Relaxed crystal structures

NaAlH4 (Cmc21), relaxed in r2SCAN:
{"group": "Cmc2_1", "cell": {"a": 3.504, "b": 13.796, "c": 5.067}, "sites": [["Na", "4a", 0, 0.6718, 0.445], ["Al", "4a", 0, 0.0849, -0.0229], ["H", "4a", 0, 0.0222, 0.2972], ["H", "4a", 0, 0.1516, 0.7041], ["H", "4a", 0, 0.1841, 0.1708], ["H", "4a", 0, 0.5762, -0.0027]]}

Cs2AlH5 (P4/mmm), relaxed in B3LYP:
{"group": "P4/mmm", "cell": {"a": 6.522, "c": 3.928}, "sites": [["Cs", "2e", 0, 0.5, 0.5], ["Al", "1a", 0, 0, 0], ["H", "1b", 0, 0, 0.5], ["H", "4j", 0.1871, 0.1871, 0]]}

Cs2AlH5 (I4mm), relaxed in r2SCAN:
{"group": "I4mm", "cell": {"a": 6.379, "c": 24.548}, "sites": [["Cs", "4b", 0, 0.5, 0], ["Cs", "4b", 0, 0.5, 0.1684], ["Cs", "4b", 0, 0.5, 0.3341], ["Al", "2a", 0, 0, 0.0977], ["Al", "2a", 0, 0, 0.2576], ["Al", "2a", 0, 0, 0.4222], ["H", "2a", 0, 0, 0.1659], ["H", "2a", 0, 0, 0.3275], ["H", "2a", 0, 0, 0.491], ["H", "8c", 0.1869, 0.1869, 0.0843], ["H", "8c", 0.1904, 0.1904, 0.2487], ["H", "8c", 0.1911, 0.1911, 0.4134]]}

KAlH4 (P3), relaxed in r2SCAN:
{"group": "P3", "cell": {"a": 5.208, "c": 4.439}, "sites": [["K", "1b", "1/3", "2/3", 0.5], ["Al", "1a", 0, 0, 0.0603], ["H", "1a", 0, 0, 0.4324], ["H", "3d", 0.2764, 0.3196, -0.0328]]}

KAlH4 (Cmcm), relaxed in r2SCAN:
{"group": "Cmcm", "cell": {"a": 3.75, "b": 14.007, "c": 6.321}, "sites": [["K", "4c", 0, 0.1411, 0.25], ["Al", "4c", 0, 0.3952, 0.25], ["H", "4c", 0, 0.5106, 0.25], ["H", "4c", 0, 0.8969, 0.25], ["H", "8f", 0, 0.3303, 0.0367]]}

KAlH4 (Ama2), relaxed in r2SCAN:
{"group": "Ama2", "cell": {"a": 5.816, "b": 13.511, "c": 4.66}, "sites": [["K", "4b", 0.25, 0.1313, 0], ["Al", "4b", 0.25, 0.3929, 0.0561], ["H", "4b", 0.25, 0.502, 0.9199], ["H", "4b", 0.25, 0.4089, 0.4054], ["H", "8c", 0.0242, 0.3267, 0.9797]]}

NaAlH4 (P-6), relaxed in r2SCAN:
{"group": "P-6", "cell": {"a": 5.173, "c": 3.527}, "sites": [["Na", "1a", 0, 0, 0], ["Al", "1d", "1/3", "2/3", 0.5], ["H", "1c", "1/3", "2/3", 0], ["H", "3k", 0.0571, 0.3224, 0.5]]}

AlHSe (P3m1), relaxed in LDA:
{"group": "P3m1", "cell": {"a": 3.717, "c": 4.955}, "sites": [["Al", "1a", 0, 0, 0.24], ["H", "1a", 0, 0, 0.5603], ["Se", "1b", "1/3", "2/3", 0.0155]]}

Cs2AlH5 (I4mm), relaxed in r2SCAN:
{"group": "I4mm", "cell": {"a": 6.383, "c": 64.008}, "sites": [["Cs", "4b", 0, 0.5, 0], ["Cs", "4b", 0, 0.5, 0.0644], ["Cs", "4b", 0, 0.5, 0.1273], ["Cs", "4b", 0, 0.5, 0.1893], ["Cs", "4b", 0, 0.5, 0.2513], ["Cs", "4b", 0, 0.5, 0.3132], ["Cs", "4b", 0, 0.5, 0.3751], ["Cs", "4b", 0, 0.5, 0.4372], ["Al", "2a", 0, 0, 0.0383], ["Al", "2a", 0, 0, 0.0985], ["Al", "2a", 0, 0, 0.16], ["Al", "2a", 0, 0, 0.2219], ["Al", "2a", 0, 0, 0.2838], ["Al", "2a", 0, 0, 0.3457], ["Al", "2a", 0, 0, 0.4078], ["Al", "2a", 0, 0, 0.4705], ["H", "2a", 0, 0, 0.0646], ["H", "2a", 0, 0, 0.1258], ["H", "2a", 0, 0, 0.1876], ["H", "2a", 0, 0, 0.2495], ["H", "2a", 0, 0, 0.3114], ["H", "2a", 0, 0, 0.3734], ["H", "2a", 0, 0, 0.4353], ["H", "2a", 0, 0, 0.4972], ["H", "8c", 0.1867, 0.1867, 0.0334], ["H", "8c", 0.1904, 0.1904, 0.0957], ["H", "8c", 0.1907, 0.1907, 0.1576], ["H", "8c", 0.1907, 0.1907, 0.2195], ["H", "8c", 0.1908, 0.1908, 0.2815], ["H", "8c", 0.1908, 0.1908, 0.3434], ["H", "8c", 0.1909, 0.1909, 0.4054], ["H", "8c", 0.1916, 0.1916, 0.4678]]}

Cs2AlH5 (I4mm), relaxed in r2SCAN:
{"group": "I4mm", "cell": {"a": 6.378, "c": 40.423}, "sites": [["Cs", "4b", 0, 0.5, 0], ["Cs", "4b", 0, 0.5, 0.1021], ["Cs", "4b", 0, 0.5, 0.202], ["Cs", "4b", 0, 0.5, 0.3009], ["Cs", "4b", 0, 0.5, 0.3999], ["Al", "2a", 0, 0, 0.0601], ["Al", "2a", 0, 0, 0.1561], ["Al", "2a", 0, 0, 0.2544], ["Al", "2a", 0, 0, 0.3531], ["Al", "2a", 0, 0, 0.4531], ["H", "2a", 0, 0, 0.1016], ["H", "2a", 0, 0, 0.1991], ["H", "2a", 0, 0, 0.2976], ["H", "2a", 0, 0, 0.3962], ["H", "2a", 0, 0, 0.495], ["H", "8c", 0.1868, 0.1868, 0.0521], ["H", "8c", 0.1904, 0.1904, 0.1513], ["H", "8c", 0.1907, 0.1907, 0.25], ["H", "8c", 0.1909, 0.1909, 0.3488], ["H", "8c", 0.1914, 0.1914, 0.4483]]}
